Relaxed crystal structures

Cu2BN (R3m), relaxed in r2SCAN:
{"group": "R3m", "cell": {"a": 2.492, "c": 26.089}, "sites": [["Cu", "3a", 0, 0, 0.126], ["Cu", "3a", 0, 0, 0.8714], ["B", "3a", 0, 0, 0.332], ["N", "3a", 0, 0, -0.0013]]}

Cu2BN (P-3m1), relaxed in r2SCAN:
{"group": "P-3m1", "cell": {"a": 2.506, "c": 31.525}, "sites": [["B", "2d", "1/3", "2/3", 0.0546], ["N", "2d", "2/3", "1/3", 0.0546], ["B", "2d", "2/3", "1/3", 0.164], ["N", "2d", "1/3", "2/3", 0.1639], ["Cu", "2d", "1/3", "2/3", 0.2707], ["Cu", "2d", "2/3", "1/3", 0.3358], ["Cu", "2c", 0, 0, 0.4013], ["Cu", "2d", "1/3", "2/3", 0.4671]]}

Be2GaN (P63/mmc), relaxed in r2SCAN:
{"group": "P6_3/mmc", "cell": {"a": 2.697, "c": 12.674}, "sites": [["Be", "4f", "1/3", "2/3", 0.0609], ["Ga", "2d", "1/3", "2/3", 0.75], ["N", "2a", 0, 0, 0]]}

Zn2PbN (P63/mmc), relaxed in r2SCAN:
{"group": "P6_3/mmc", "cell": {"a": 3.251, "c": 14.239}, "sites": [["Zn", "4f", "1/3", "2/3", 0.0698], ["Pb", "2d", "1/3", "2/3", 0.75], ["N", "2a", 0, 0, 0]]}

Mg2SnN (Pbcm), relaxed in r2SCAN:
{"group": "Pbcm", "cell": {"a": 3.206, "b": 5.652, "c": 15.004}, "sites": [["Mg", "8e", 0.248, 0.0837, 0.0678], ["Sn", "4d", 0.1583, 0.4206, 0.25], ["N", "4c", 0.7458, 0.25, 0]]}

Mg2PbN (R-3m), relaxed in r2SCAN:
{"group": "R-3m", "cell": {"a": 3.276, "c": 22.643}, "sites": [["Mg", "6c", 0, 0, 0.2887], ["Pb", "3b", 0, 0, 0.5], ["N", "3a", 0, 0, 0]]}

Mg2PbN (Cmcm), relaxed in r2SCAN:
{"group": "Cmcm", "cell": {"a": 3.28, "b": 22.374, "c": 4.038}, "sites": [["Mg", "4c", 0, 0.7297, 0.25], ["Mg", "4c", 0, 0.8555, 0.25], ["Pb", "4c", 0, 0.5556, 0.25], ["N", "4c", 0, 0.2937, 0.25]]}

Mg2PbN (R-3m), relaxed in r2SCAN:
{"group": "R-3m", "cell": {"a": 3.285, "c": 23.864}, "sites": [["Mg", "6c", 0, 0, 0.1245], ["Pb", "3a", 0, 0, 0], ["N", "3b", 0, 0, 0.5]]}
